Relaxed structures from a DFT study of these cases:
- the reaction Hf(dmae)* + F* + Hdmae(g) → Hf(dmae)2* + HF(g) (dmae = 2-dimethylaminoethoxide) at a top Hf atom (originally bonded to already come out onto the surface, 6.3 Å from its site, and has 6 F) on fluorinated monoclinic HfO2(-111), with 18.3 F per nm²
- the reaction Hf(dmae)2* + 2 F* → Hf vacancy + HfF2(dmae)2(g) (dmae = 2-dimethylaminoethoxide) at a top Hf atom (originally bonded to already come out onto the surface, 6.3 Å from its site, and has 6 F) on fluorinated monoclinic HfO2(-111), with 18.3 F per nm²
- the reaction Hf* + 4 F* → Hf vacancy + HfF4(g) at a top Hf atom (originally bonded to already come out onto the surface, 6.3 Å from its site, and has 6 F) on fluorinated monoclinic HfO2(-111), with 18.3 F per nm²
- the reaction Hf* + 4 F* + 2 Hdmae(g) → Hf vacancy + HfF2(dmae)2(g) + 2 HF(g) (dmae = 2-dimethylaminoethoxide) at a top Hf atom (originally bonded to already come out onto the surface, 6.3 Å from its site, and has 6 F) on fluorinated monoclinic HfO2(-111), with 18.3 F per nm²
- a top Hf atom (originally bonded to already come out onto the surface, 6.3 Å from its site, and has 6 F) carrying 1 dmae (the surface has 1 F fewer; dmae = 2-dimethylaminoethoxide) on fluorinated monoclinic HfO2(-111), with 18.3 F per nm²
- a top Hf atom (originally bonded to already come out onto the surface, 6.3 Å from its site, and has 6 F) carrying 2 dmae (the surface has 2 F fewer; dmae = 2-dimethylaminoethoxide) on fluorinated monoclinic HfO2(-111), with 18.3 F per nm²

They can include metastable forms and reference structures, such as a clean host or a free molecule. Learned potentials proposed many of the starting structures, and made any amorphous part.

A slab (C8F46H20Hf36N2O50), relaxed in r2SCAN+rVV10 with the first 48 atoms held:
162
Lattice="11.8704 0 0 -4.9449 11.0328 0 0 0 30" pbc="T T F"
F 9.338 1.95 6.002
F 3.736 5.632 6
F -1.868 9.308 6
F 6.496 1.331 6.55
F 0.893 5.012 6.549
F 7.156 8.689 6.55
F 2.478 2.904 6.79
F 8.741 6.584 6.793
F 3.136 10.257 6.793
F -0.059 2.375 6.91
F 6.208 6.051 6.912
F 0.603 9.726 6.913
F 7.902 3.656 7.112
F 2.297 7.333 7.113
F -3.308 11.009 7.113
F 10.588 0.273 7.436
F 4.982 3.952 7.436
F -0.624 7.63 7.437
O 4.238 0.622 7.831
Hf 9.644 2.478 7.787
O -1.368 4.301 7.831
Hf 4.039 6.155 7.787
O 4.898 7.978 7.832
Hf -1.566 9.832 7.787
Hf 6.326 0.195 8.047
Hf 0.721 3.875 8.045
Hf 6.986 7.552 8.046
Hf 3.796 2.488 8.232
Hf -1.809 6.166 8.234
Hf 4.457 9.844 8.233
F 8.348 0.873 8.5
F 2.743 4.551 8.499
F -2.862 8.229 8.502
Hf 0.484 0.349 8.714
Hf 6.749 4.027 8.713
Hf 1.143 7.705 8.713
F 1.806 2.053 8.871
O 5.873 2.157 8.941
F 8.072 5.729 8.873
O 0.267 5.835 8.941
F 2.467 9.407 8.875
O 6.533 9.512 8.942
O -0.677 2.062 9.205
O 5.588 5.74 9.205
O -0.017 9.419 9.206
O 8.494 3.226 9.455
O 2.889 6.904 9.455
O -2.716 10.583 9.456
O 3.808 2.908 10.179
O -1.797 6.585 10.165
O 4.47 10.274 10.169
O 6.607 0.206 10.498
O 0.998 3.872 10.496
O 7.264 7.552 10.489
O 0.213 0.261 10.818
O 6.477 3.93 10.818
O 0.873 7.606 10.812
Hf 5.506 1.982 11.108
Hf -0.114 5.652 11.094
Hf 6.156 9.332 11.09
O 4.87 7.767 11.236
O 4.214 0.427 11.267
Hf -0.281 2.314 11.34
O -1.393 4.091 11.279
Hf 5.975 5.985 11.309
Hf 0.374 9.667 11.292
Hf 8.538 3.475 11.514
Hf 2.937 7.15 11.481
O -1.578 9.053 11.546
Hf -2.681 10.857 11.506
O 9.644 1.68 11.573
O 4.025 5.351 11.556
Hf 8.357 0.115 11.729
Hf 2.744 3.765 11.734
Hf -2.852 7.478 11.709
O 1.751 1.855 12.036
O 8.027 5.519 12.007
O 2.431 9.189 11.994
O 1.636 5.573 12.335
O -3.97 9.273 12.328
O 7.254 1.921 12.351
O -1.173 6.548 12.614
O 5.087 10.182 12.634
O 4.434 2.857 12.664
O 0.448 9.951 13.337
O -0.236 2.624 13.423
O 6.019 6.286 13.361
O 2.62 0.016 13.591
O 8.888 3.704 13.624
O 3.319 7.356 13.566
O -3.243 7.318 13.841
O 2.375 3.62 13.925
O 3.041 10.97 13.864
F 0.098 0.072 13.954
F 6.379 3.776 14.012
F 0.786 7.432 13.962
Hf 7.756 5.426 14.115
Hf 2.17 9.085 14.109
Hf 1.43 1.743 14.23
F 5.563 1.318 14.373
F -0.145 5.049 14.39
F 6.185 8.683 14.429
Hf 2.006 5.665 14.533
Hf 4.396 3.326 14.635
Hf -1.209 7.035 14.599
Hf -3.609 9.334 14.569
Hf 5.058 10.701 14.604
Hf 7.617 2.004 14.669
O 9.627 1.563 14.927
O -1.604 8.95 14.868
Hf -0.681 10.723 14.947
O 4.009 5.237 14.979
Hf 4.883 7.053 15.033
Hf -1.379 3.393 15.144
F 3.324 1.716 15.322
F -2.401 5.578 15.369
F 3.931 9.146 15.351
F 6.638 5.987 15.708
F 1.054 9.614 15.678
F 2.505 7.273 15.755
F -3.198 10.948 15.775
O 0.388 2.333 15.869
O 8.241 3.538 15.945
F 7.339 0.858 16.179
F 5.535 3.001 16.187
F 1.544 4.892 16.179
F -0.249 6.93 16.248
F 8.019 8.366 16.196
F 6.051 10.485 16.243
F -0.668 10.876 16.832
F -1.131 4.111 16.891
F 4.95 7.347 16.901
H 1.024 1.037 17.347
C 0.551 2.012 17.307
C 7.942 3.908 17.332
H 6.985 4.424 17.32
H 8.718 4.613 17.627
H -0.462 1.919 17.696
H 7.122 2.031 17.936
N 2.754 3.114 17.872
H 0.867 4.02 17.99
H 2.826 5.221 17.976
C 1.311 3.041 18.121
H 8.318 0.159 18.241
H 2.992 1.047 18.21
H 4.372 4.391 18.235
H 4.477 1.982 18.267
C 7.848 2.752 18.299
C 3.298 4.353 18.43
C 3.42 1.993 18.528
N 9.114 2.073 18.553
C 8.898 0.698 18.99
H 9.861 0.198 19.108
H 1.133 2.746 19.173
H 7.431 3.174 19.233
H 10.125 3.797 19.211
H 3.152 4.402 19.522
H 3.326 2.07 19.625
C 9.877 2.797 19.562
H 10.807 2.269 19.773
H 8.361 0.644 19.952
H 9.316 2.88 20.509

A slab (C8F46H20Hf36N2O50), relaxed in r2SCAN+rVV10 with the first 48 atoms held:
162
Lattice="11.8704 0 0 -4.9449 11.0328 0 0 0 30" pbc="T T F"
F 9.338 1.95 6.002
F 3.736 5.632 6
F -1.868 9.308 6
F 6.496 1.331 6.55
F 0.893 5.012 6.549
F 7.156 8.689 6.55
F 2.478 2.904 6.79
F 8.741 6.584 6.793
F 3.136 10.257 6.793
F -0.059 2.375 6.91
F 6.208 6.051 6.912
F 0.603 9.726 6.913
F 7.902 3.656 7.112
F 2.297 7.333 7.113
F -3.308 11.009 7.113
F 10.588 0.273 7.436
F 4.982 3.952 7.436
F -0.624 7.63 7.437
O 4.238 0.622 7.831
Hf 9.644 2.478 7.787
O -1.368 4.301 7.831
Hf 4.039 6.155 7.787
O 4.898 7.978 7.832
Hf -1.566 9.832 7.787
Hf 6.326 0.195 8.047
Hf 0.721 3.875 8.045
Hf 6.986 7.552 8.046
Hf 3.796 2.488 8.232
Hf -1.809 6.166 8.234
Hf 4.457 9.844 8.233
F 8.348 0.873 8.5
F 2.743 4.551 8.499
F -2.862 8.229 8.502
Hf 0.484 0.349 8.714
Hf 6.749 4.027 8.713
Hf 1.143 7.705 8.713
F 1.806 2.053 8.871
O 5.873 2.157 8.941
F 8.072 5.729 8.873
O 0.267 5.835 8.941
F 2.467 9.407 8.875
O 6.533 9.512 8.942
O -0.677 2.062 9.205
O 5.588 5.74 9.205
O -0.017 9.419 9.206
O 8.494 3.226 9.455
O 2.889 6.904 9.455
O -2.716 10.583 9.456
O 3.808 2.91 10.181
O -1.795 6.587 10.165
O 4.471 10.275 10.167
O 6.607 0.205 10.496
O 0.998 3.873 10.501
O 7.266 7.551 10.487
O 0.213 0.262 10.817
O 6.48 3.931 10.818
O 0.872 7.606 10.813
Hf 5.501 1.984 11.112
Hf -0.112 5.651 11.097
Hf 6.158 9.331 11.086
O 4.87 7.768 11.233
O 4.213 0.427 11.26
Hf -0.277 2.314 11.339
O -1.396 4.091 11.281
Hf 5.974 5.985 11.301
Hf 0.376 9.67 11.296
Hf 8.538 3.472 11.51
Hf 2.935 7.151 11.483
Hf -2.679 10.862 11.505
O 9.643 1.681 11.579
O 4.025 5.353 11.554
O -1.573 9.053 11.556
Hf 8.355 0.11 11.726
Hf 2.75 3.764 11.745
Hf -2.848 7.479 11.707
O 1.754 1.854 12.035
O 8.03 5.519 12.01
O 2.428 9.189 12.001
O 7.251 1.917 12.349
O 1.639 5.575 12.337
O -3.965 9.275 12.321
O -1.183 6.536 12.62
O 5.088 10.177 12.625
O 4.447 2.859 12.674
O 6.015 6.28 13.35
O 0.457 9.987 13.341
O -0.223 2.644 13.412
O 2.626 0.021 13.591
O 8.857 3.692 13.636
O 3.316 7.361 13.568
O -3.244 7.327 13.846
F 0.102 0.08 13.936
O 2.378 3.625 13.929
F 0.766 7.453 13.927
O 3.051 10.966 13.869
F 6.386 3.774 14.076
Hf 7.75 5.441 14.109
Hf 2.16 9.086 14.123
Hf 1.434 1.748 14.239
F 5.576 1.355 14.447
F -0.114 5.057 14.392
F 6.197 8.686 14.411
Hf 1.995 5.679 14.545
Hf 7.653 1.989 14.65
Hf -1.211 7.04 14.603
Hf -3.596 9.351 14.556
Hf 5.069 10.689 14.593
Hf 4.395 3.345 14.659
O 9.669 1.554 14.904
O -1.594 8.958 14.869
O 4 5.264 14.968
Hf 4.889 7.064 15.011
Hf -0.679 10.741 14.959
Hf -1.378 3.407 15.104
F 3.318 1.729 15.329
F -2.376 5.53 15.315
F 3.941 9.135 15.346
F 6.649 6.039 15.694
F 2.425 7.324 15.734
F 1.052 9.648 15.688
F -3.201 10.97 15.767
O 0.369 2.311 15.867
O 8.27 3.457 15.995
F 7.389 0.888 16.202
F 1.596 4.869 16.194
F -0.232 6.91 16.237
F 8.02 8.407 16.19
F 6.06 10.47 16.233
F 5.421 3.102 16.283
F -0.691 10.885 16.842
F -1.127 4.071 16.866
F 4.882 7.306 16.889
C 0.467 1.971 17.303
H 0.927 0.99 17.354
C 8.086 3.312 17.449
H 7.374 2.507 17.608
H -0.557 1.876 17.663
H 6.637 4.863 17.658
H 9.046 3.008 17.864
N 2.649 3.014 17.98
H 0.796 3.975 17.994
H 2.772 5.115 18.092
H 6.886 7.065 18.053
C 1.2 2.983 18.161
C 7.551 4.539 18.154
H 2.842 0.936 18.285
N 8.448 5.674 18.27
H 4.333 1.851 18.431
H 4.286 4.245 18.401
C 3.265 1.871 18.644
C 3.206 4.235 18.56
C 7.701 6.838 18.735
H 8.365 7.701 18.777
H -1.786 4.523 18.936
H 0.948 2.702 19.204
H 7.242 4.173 19.158
C -2.343 5.413 19.213
H -1.648 6.253 19.207
H 3.024 4.287 19.647
H 3.121 1.925 19.737
H 7.281 6.673 19.744
H 9.14 5.285 20.24

A slab (C8F46H20Hf36N2O50), relaxed in r2SCAN+rVV10 with the first 48 atoms held:
162
Lattice="11.8704 0 0 -4.9449 11.0328 0 0 0 30" pbc="T T F"
F 9.338 1.95 6.002
F 3.736 5.632 6
F -1.868 9.308 6
F 6.496 1.331 6.55
F 0.893 5.012 6.549
F 7.156 8.689 6.55
F 2.478 2.904 6.79
F 8.741 6.584 6.793
F 3.136 10.257 6.793
F -0.059 2.375 6.91
F 6.208 6.051 6.912
F 0.603 9.726 6.913
F 7.902 3.656 7.112
F 2.297 7.333 7.113
F -3.308 11.009 7.113
F 10.588 0.273 7.436
F 4.982 3.952 7.436
F -0.624 7.63 7.437
O 4.238 0.622 7.831
Hf 9.644 2.478 7.787
O -1.368 4.301 7.831
Hf 4.039 6.155 7.787
O 4.898 7.978 7.832
Hf -1.566 9.832 7.787
Hf 6.326 0.195 8.047
Hf 0.721 3.875 8.045
Hf 6.986 7.552 8.046
Hf 3.796 2.488 8.232
Hf -1.809 6.166 8.234
Hf 4.457 9.844 8.233
F 8.348 0.873 8.5
F 2.743 4.551 8.499
F -2.862 8.229 8.502
Hf 0.484 0.349 8.714
Hf 6.749 4.027 8.713
Hf 1.143 7.705 8.713
F 1.806 2.053 8.871
O 5.873 2.157 8.941
F 8.072 5.729 8.873
O 0.267 5.835 8.941
F 2.467 9.407 8.875
O 6.533 9.512 8.942
O -0.677 2.062 9.205
O 5.588 5.74 9.205
O -0.017 9.419 9.206
O 8.494 3.226 9.455
O 2.889 6.904 9.455
O -2.716 10.583 9.456
O 3.814 2.925 10.172
O -1.798 6.588 10.168
O 4.47 10.276 10.17
O 6.609 0.203 10.497
O 1.001 3.877 10.498
O 7.267 7.552 10.495
O 0.214 0.258 10.818
O 6.48 3.934 10.819
O 0.877 7.614 10.812
Hf 5.494 1.983 11.108
Hf -0.111 5.655 11.094
Hf 6.154 9.336 11.097
O 4.211 0.417 11.232
O 4.871 7.772 11.232
Hf -0.274 2.312 11.327
O -1.389 4.091 11.274
Hf 5.985 5.987 11.315
Hf 0.376 9.67 11.302
Hf 8.542 3.482 11.512
Hf 2.94 7.164 11.483
Hf -2.672 10.852 11.495
O 9.645 1.683 11.576
O 4.036 5.359 11.579
O -1.573 9.044 11.565
Hf 8.357 0.115 11.728
Hf 2.754 3.771 11.733
Hf -2.854 7.464 11.722
O 1.772 1.85 12.013
O 8.033 5.515 12.029
O 2.431 9.201 12.016
O 7.244 1.915 12.341
O 1.645 5.594 12.328
O -3.966 9.27 12.332
O -1.183 6.531 12.619
O 5.082 10.195 12.639
O 4.399 2.808 12.66
O 0.455 10.009 13.35
O -0.191 2.609 13.39
O 6.043 6.334 13.358
O 2.645 0.019 13.578
O 8.884 3.668 13.617
O 3.319 7.379 13.574
O 2.378 3.65 13.921
F 6.306 3.815 13.887
O -3.236 7.315 13.882
F 0.752 7.489 13.902
O 3.044 11.01 13.898
F 0.106 0.093 13.952
Hf 2.158 9.109 14.138
Hf 1.479 1.742 14.194
Hf 7.738 5.403 14.156
F -0.07 5.075 14.372
F 6.2 8.749 14.436
F 5.581 1.387 14.471
Hf 2.022 5.729 14.516
Hf -3.582 9.349 14.542
Hf 7.643 2.061 14.586
Hf 4.384 3.384 14.646
Hf -1.212 7.042 14.598
Hf 5.06 10.761 14.61
O 9.632 1.638 14.934
O -1.58 8.965 14.882
O 4.002 5.31 14.955
Hf 4.921 7.107 15.007
Hf -0.676 10.762 14.976
Hf -1.247 3.408 15.118
F 3.327 1.743 15.329
F -2.322 5.469 15.277
F 3.957 9.171 15.333
F 7.793 3.785 15.733
F 6.655 6.107 15.715
F 2.355 7.418 15.71
F 1.099 9.779 15.707
F -3.201 10.985 15.741
O 0.472 2.387 15.859
F 1.581 4.953 16.181
F -0.229 6.895 16.233
F 7.97 8.474 16.206
F 7.41 1.174 16.264
F 5.361 3.195 16.279
F 5.997 10.578 16.279
O -1.638 3.674 16.935
F 4.85 7.33 16.887
F -0.763 10.842 16.865
H 1.192 1.091 17.303
C 0.626 2.014 17.286
H -0.377 1.8 17.644
N 2.724 3.195 17.946
H 0.812 4.039 17.963
C 1.281 3.075 18.14
H 2.725 5.301 18.065
H 7.409 5.257 18.127
N -2.633 6.308 18.197
H 7.272 7.01 18.153
H -2.723 8.398 18.249
H 3.035 1.131 18.255
H 8.706 3.607 18.271
C 9.772 3.849 18.253
H 4.292 4.522 18.331
H 4.477 2.127 18.358
H -1.092 7.72 18.386
C 3.22 4.446 18.518
C 3.416 2.088 18.599
H -0.775 5.486 18.6
C 7.831 6.167 18.554
C -2.134 7.591 18.682
C -1.826 5.246 18.781
H 10.285 3.133 18.906
H 1.052 2.791 19.187
H 3.061 4.482 19.61
H 3.297 2.139 19.695
H 7.69 6.14 19.651
H -2.197 7.664 19.782
H -1.967 5.206 19.881

A slab (C8F46H20Hf36N2O50), relaxed in r2SCAN+rVV10 with the first 48 atoms held:
162
Lattice="11.8704 0 0 -4.9449 11.0328 0 0 0 30" pbc="T T F"
F 9.338 1.95 6.002
F 3.736 5.632 6
F -1.868 9.308 6
F 6.496 1.331 6.55
F 0.893 5.012 6.549
F 7.156 8.689 6.55
F 2.478 2.904 6.79
F 8.741 6.584 6.793
F 3.136 10.257 6.793
F -0.059 2.375 6.91
F 6.208 6.051 6.912
F 0.603 9.726 6.913
F 7.902 3.656 7.112
F 2.297 7.333 7.113
F -3.308 11.009 7.113
F 10.588 0.273 7.436
F 4.982 3.952 7.436
F -0.624 7.63 7.437
O 4.238 0.622 7.831
Hf 9.644 2.478 7.787
O -1.368 4.301 7.831
Hf 4.039 6.155 7.787
O 4.898 7.978 7.832
Hf -1.566 9.832 7.787
Hf 6.326 0.195 8.047
Hf 0.721 3.875 8.045
Hf 6.986 7.552 8.046
Hf 3.796 2.488 8.232
Hf -1.809 6.166 8.234
Hf 4.457 9.844 8.233
F 8.348 0.873 8.5
F 2.743 4.551 8.499
F -2.862 8.229 8.502
Hf 0.484 0.349 8.714
Hf 6.749 4.027 8.713
Hf 1.143 7.705 8.713
F 1.806 2.053 8.871
O 5.873 2.157 8.941
F 8.072 5.729 8.873
O 0.267 5.835 8.941
F 2.467 9.407 8.875
O 6.533 9.512 8.942
O -0.677 2.062 9.205
O 5.588 5.74 9.205
O -0.017 9.419 9.206
O 8.494 3.226 9.455
O 2.889 6.904 9.455
O -2.716 10.583 9.456
O 3.813 2.929 10.165
O -1.795 6.591 10.174
O 4.47 10.275 10.168
O 6.608 0.2 10.489
O 1 3.88 10.498
O 7.271 7.552 10.498
O 0.214 0.256 10.817
O 6.483 3.937 10.819
O 0.876 7.614 10.814
Hf 5.494 1.98 11.097
Hf -0.108 5.657 11.101
Hf 6.156 9.334 11.096
O 4.21 0.414 11.225
O 4.87 7.773 11.235
Hf -0.278 2.311 11.321
O -1.388 4.092 11.273
Hf 5.987 5.989 11.312
Hf 0.375 9.67 11.306
Hf 8.543 3.482 11.511
Hf 2.936 7.164 11.491
Hf -2.671 10.847 11.494
O 9.641 1.683 11.569
O 4.039 5.362 11.579
O -1.569 9.039 11.575
Hf 8.353 0.113 11.721
Hf 2.751 3.782 11.726
Hf -2.854 7.463 11.73
O 1.773 1.847 12.007
O 8.043 5.517 12.032
O 2.422 9.206 12.019
O 7.241 1.912 12.334
O 1.646 5.601 12.337
O -3.962 9.271 12.333
O 4.397 2.8 12.632
O -1.183 6.516 12.643
O 5.079 10.196 12.631
O 6.061 6.346 13.348
O -0.206 2.593 13.38
O 0.448 10.028 13.358
O 2.648 0.011 13.585
O 8.881 3.661 13.62
O 3.304 7.393 13.581
O 2.382 3.659 13.9
F 6.308 3.826 13.859
O -3.224 7.329 13.899
F 0.747 7.499 13.895
O 3.038 11.011 13.894
F 0.109 0.092 13.959
Hf 2.144 9.118 14.143
Hf 1.476 1.748 14.169
Hf 7.745 5.409 14.155
F -0.023 5.047 14.423
F 6.214 8.752 14.413
F 5.572 1.415 14.478
Hf 7.645 2.059 14.571
Hf 4.39 3.408 14.598
Hf 2.019 5.738 14.57
Hf -1.2 7.049 14.61
Hf -3.572 9.366 14.558
Hf 5.056 10.756 14.598
O 9.628 1.627 14.933
O 4.024 5.334 14.889
O -1.569 8.97 14.945
Hf 4.934 7.125 14.99
Hf -0.681 10.784 15.001
Hf -1.252 3.391 15.126
F 3.306 1.791 15.306
F -2.303 5.456 15.264
F 3.95 9.168 15.321
F 7.745 3.793 15.722
F 6.675 6.138 15.709
F 2.34 7.428 15.725
F 1.072 9.775 15.72
O 0.476 2.414 15.837
F -3.195 11.023 15.755
F -0.139 6.811 16.195
F 7.961 8.518 16.227
F 7.392 1.192 16.254
F 5.226 3.237 16.306
F 1.814 4.86 16.25
F 5.976 10.511 16.259
O 10.203 3.65 16.936
F 4.843 7.321 16.868
F -0.731 11.012 16.88
H 2.05 2.329 17.184
C 0.966 2.429 17.234
H 0.732 3.417 17.615
H 0.545 0.36 17.68
C 0.385 1.338 18.124
H 8.571 3.79 18.136
N -2.545 6.395 18.149
H 7.416 7.248 18.144
H 11.175 1.476 18.228
C 9.655 3.904 18.209
H 7.414 5.491 18.154
H -2.461 8.486 18.159
H -0.89 7.677 18.317
C 7.92 6.373 18.547
H -0.752 5.417 18.555
C -1.939 7.642 18.61
C -1.822 5.272 18.737
H 10.021 3.142 18.902
H -2.496 10.974 18.87
H 3.104 1.578 19.04
C 2.373 0.861 19.45
N 1 1.336 19.441
H 7.813 6.377 19.646
H -2.001 7.745 19.707
H 1.438 3.406 19.841
H -1.966 5.254 19.837
C 0.839 2.554 20.208
H -0.211 2.852 20.22
H 2.667 0.647 20.479
H 1.144 2.366 21.24

A slab (C8F46H20Hf36N2O50), relaxed in r2SCAN+rVV10 with the first 48 atoms held:
162
Lattice="11.8704 0 0 -4.9449 11.0328 0 0 0 30" pbc="T T F"
F 9.338 1.95 6.002
F 3.736 5.632 6
F -1.868 9.308 6
F 6.496 1.331 6.55
F 0.893 5.012 6.549
F 7.156 8.689 6.55
F 2.478 2.904 6.79
F 8.741 6.584 6.793
F 3.136 10.257 6.793
F -0.059 2.375 6.91
F 6.208 6.051 6.912
F 0.603 9.726 6.913
F 7.902 3.656 7.112
F 2.297 7.333 7.113
F -3.308 11.009 7.113
F 10.588 0.273 7.436
F 4.982 3.952 7.436
F -0.624 7.63 7.437
O 4.238 0.622 7.831
Hf 9.644 2.478 7.787
O -1.368 4.301 7.831
Hf 4.039 6.155 7.787
O 4.898 7.978 7.832
Hf -1.566 9.832 7.787
Hf 6.326 0.195 8.047
Hf 0.721 3.875 8.045
Hf 6.986 7.552 8.046
Hf 3.796 2.488 8.232
Hf -1.809 6.166 8.234
Hf 4.457 9.844 8.233
F 8.348 0.873 8.5
F 2.743 4.551 8.499
F -2.862 8.229 8.502
Hf 0.484 0.349 8.714
Hf 6.749 4.027 8.713
Hf 1.143 7.705 8.713
F 1.806 2.053 8.871
O 5.873 2.157 8.941
F 8.072 5.729 8.873
O 0.267 5.835 8.941
F 2.467 9.407 8.875
O 6.533 9.512 8.942
O -0.677 2.062 9.205
O 5.588 5.74 9.205
O -0.017 9.419 9.206
O 8.494 3.226 9.455
O 2.889 6.904 9.455
O -2.716 10.583 9.456
O 3.793 2.906 10.187
O -1.783 6.593 10.173
O 4.485 10.306 10.16
O 6.593 0.194 10.481
O 1.014 3.874 10.521
O 7.271 7.559 10.481
O 0.213 0.261 10.801
O 6.482 3.947 10.815
O 0.88 7.617 10.822
Hf 5.472 1.999 11.113
Hf -0.1 5.656 11.129
Hf 6.158 9.316 11.072
O 4.856 7.777 11.19
O 4.202 0.419 11.278
Hf -0.262 2.307 11.251
O -1.387 4.087 11.253
Hf 5.97 5.997 11.293
Hf 0.375 9.673 11.301
Hf 8.549 3.503 11.511
Hf 2.93 7.147 11.494
Hf -2.679 10.871 11.512
O 9.672 1.686 11.636
O 4.024 5.36 11.554
O -1.567 9.056 11.578
Hf 8.352 0.116 11.7
Hf -2.827 7.461 11.725
Hf 2.776 3.767 11.814
O 8.028 5.546 11.993
O 2.436 9.223 12.01
O 1.743 1.842 12.065
O 7.234 1.907 12.274
O -3.957 9.268 12.296
O 1.64 5.6 12.358
O 5.058 10.122 12.617
O 4.477 2.835 12.698
O -1.17 6.52 12.66
F -0.193 2.753 13.293
O 5.993 6.362 13.325
O 0.488 10.01 13.366
O 8.717 3.674 13.601
O 3.295 7.395 13.569
O -2.301 10.946 13.663
O 8.06 0.045 13.9
O 2.398 3.672 13.942
O -3.236 7.367 13.876
O 0.169 0.114 14.002
Hf 7.656 5.398 14.083
F 0.763 7.516 14.148
Hf 2.209 9.129 14.118
Hf 1.373 1.757 14.285
Hf 7.692 2.131 14.429
Hf -3.536 9.402 14.417
O 6.432 3.789 14.505
F 6.255 8.749 14.495
Hf 5.228 10.756 14.511
F -0.008 5.187 14.569
Hf 2.005 5.672 14.624
F 5.674 1.341 14.669
Hf -1.268 6.896 14.699
F 9.772 1.651 14.805
Hf 4.479 3.379 14.775
O 4.054 5.313 14.972
Hf 4.878 7.11 15.037
O -1.575 8.904 14.993
Hf -0.636 10.701 14.994
F 3.296 1.649 15.215
F 4.016 9.22 15.278
F 9.264 5.521 15.456
F 6.677 6.198 15.705
F 1.199 9.791 15.733
F 2.582 7.336 15.798
O 0.487 2.283 15.868
F -3.244 10.862 16.046
F 7.756 2.016 16.338
H -1.234 3.288 16.346
F 1.854 4.86 16.35
F 7.899 8.628 16.361
F 6.009 10.57 16.404
F -0.475 6.892 16.467
F 4.732 3.135 16.654
C -0.305 2.947 16.813
F 5.023 7.559 16.897
F -0.674 10.934 16.884
H 0.238 3.832 17.144
H 2.084 2.207 17.537
H 8.057 6.579 17.561
H 10.423 1.348 17.754
H -1.934 7.838 17.941
Hf -4.237 10.077 17.866
C -0.674 2.076 18
H 6.561 6.844 18.461
C 7.644 6.781 18.543
N 0.472 1.336 18.628
C 1.73 2.131 18.559
H -1.1 2.757 18.748
F 6.07 9.857 18.945
O -2.61 10.366 18.871
H 1.556 3.137 18.953
C -2.21 8.047 18.976
H -0.708 9.598 18.959
N 8.179 8.058 19.054
H 2.485 1.626 19.15
H 7.92 5.966 19.221
C -1.701 9.42 19.379
H -1.796 7.244 19.599
C 0.147 1.191 20.071
H 11.045 0.72 20.188
H 0.912 0.583 20.55
H 0.136 2.181 20.538
H 6.659 8.132 20.498
C 7.742 8.203 20.458
H -1.637 9.528 20.469
H -3.826 9.171 20.853
H 8.189 7.409 21.066
